Relaxed structures from a DFT study of these cases:
- the sublimation Al3(NMe2)3H6(s) → Al3(NMe2)3H6(g); molecular crystal, 4 formula units per primitive cell
- the sublimation 1/3 Al3(NMe2)3H6(s) → AlC2H8N(g); molecular crystal, 4 formula units per primitive cell
- gaseous Al3(NMe2)3H6 in the saturated vapor over solid Al3(NMe2)3H6; molecular crystal, 4 formula units per primitive cell
- gaseous AlC2H8N in the saturated vapor over solid Al3(NMe2)3H6; molecular crystal, 4 formula units per primitive cell
- gaseous AlC2H8N, the monomer of Al3(NMe2)3H6; 4 formula units per primitive cell

They can include metastable forms, forms that only their symmetry keeps from distorting, and reference structures, such as a clean host or a free molecule. Many lattices were held, and may come from another functional.

The crystal (AlC2H8N), relaxed in rev-vdW-DF2 with the lattice free:
{"group": "P2_1/c", "cell": {"a": 6.47, "b": 8.624, "c": 25.133, "beta": 93.65}, "sites": [["Al", "4e", 0.1114, 0.5753, 0.9247], ["Al", "4e", 0.1865, 0.6837, 0.8028], ["Al", "4e", 0.232, 0.5623, 0.4014], ["C", "4e", 0.0634, 0.1065, 0.3355], ["C", "4e", 0.1442, 0.687, 0.4986], ["C", "4e", 0.2574, 0.5039, 0.2944], ["C", "4e", 0.4225, 0.0555, 0.3599], ["C", "4e", 0.4467, 0.1429, 0.1676], ["C", "4e", 0.4726, 0.7295, 0.9697], ["H", "4e", 0.0085, 0.016, 0.1068], ["H", "4e", 0.0207, 0.1661, 0.0124], ["H", "4e", 0.0556, 0.2225, 0.7059], ["H", "4e", 0.0662, 0.206, 0.3633], ["H", "4e", 0.0886, 0.0128, 0.7937], ["H", "4e", 0.0946, 0.559, 0.1684], ["H", "4e", 0.1043, 0.1501, 0.2961], ["H", "4e", 0.1278, 0.1186, 0.5881], ["H", "4e", 0.1561, 0.7224, 0.0297], ["H", "4e", 0.1763, 0.0633, 0.4648], ["H", "4e", 0.215, 0.5804, 0.516], ["H", "4e", 0.302, 0.5314, 0.2538], ["H", "4e", 0.3084, 0.6332, 0.7516], ["H", "4e", 0.3358, 0.1059, 0.8062], ["H", "4e", 0.3725, 0.0327, 0.1546], ["H", "4e", 0.3863, 0.2345, 0.1405], ["H", "4e", 0.3952, 0.0674, 0.9231], ["H", "4e", 0.3994, 0.1701, 0.2079], ["H", "4e", 0.426, 0.1543, 0.388], ["H", "4e", 0.4353, 0.1906, 0.563], ["H", "4e", 0.4536, 0.1659, 0.0123], ["H", "4e", 0.4591, 0.0287, 0.6258], ["H", "4e", 0.4643, 0.0989, 0.3205], ["H", "4e", 0.4784, 0.638, 0.0004], ["N", "4e", 0.2126, 0.5163, 0.8554], ["N", "4e", 0.2539, 0.7374, 0.4508], ["N", "4e", 0.3232, 0.6307, 0.3324]]}

A free molecule (3 Al, 6 C, 24 H and 3 N atoms), relaxed in rev-vdW-DF2:
36
pbc="F F F"
H 1.623 0.838 -2.766
H 2.878 0.702 -1.487
H 1.587 -0.518 -1.613
H 1.151 3.092 -2.055
H 2.398 2.957 -0.784
H 0.725 3.434 -0.346
H -3.641 -1.269 -0.49
H -3.426 -0.11 -1.832
H -3.49 0.485 -0.141
H -1.519 -1.361 -2.613
H -1.736 -2.526 -1.262
H -0.16 -1.741 -1.527
H 1.725 -0.669 3.418
H 0.263 -1.692 3.489
H 0.105 0.095 3.524
H 2.416 -1.787 1.398
H 1.331 -1.902 -0.008
H 0.945 -2.817 1.47
H -1.694 2.392 -0.414
H -1.011 1.245 -2.868
H 2.958 0.815 1.177
H 0.622 2.141 1.947
H -2.093 0.241 2.079
H -1.695 -2.441 1.404
C 1.809 0.552 -1.717
C 1.328 2.795 -1.005
C -3.139 -0.33 -0.788
C -1.246 -1.586 -1.568
C 0.671 -0.743 3.096
C 1.36 -1.868 1.089
N 0.962 1.359 -0.799
N -1.655 -0.472 -0.672
N 0.577 -0.713 1.603
Al -0.948 1.266 -1.262
Al 1.365 1.016 1.095
Al -1.346 -0.882 1.227

A free molecule (1 Al, 2 C, 8 H and 1 N atoms), relaxed in rev-vdW-DF2:
12
pbc="F F F"
H -0.213 -2.093 -2.077
H -2.591 -1.085 -0.921
H 1.837 -0.229 0.917
H 1.758 1.03 -0.344
H 1.817 -0.695 -0.808
H -0.345 1.92 0.679
H -0.266 0.662 1.939
H -1.72 0.804 0.911
N -0.048 -0.054 -0.051
Al -1.012 -1.147 -1.082
C 1.406 0.014 -0.075
C -0.623 0.874 0.912
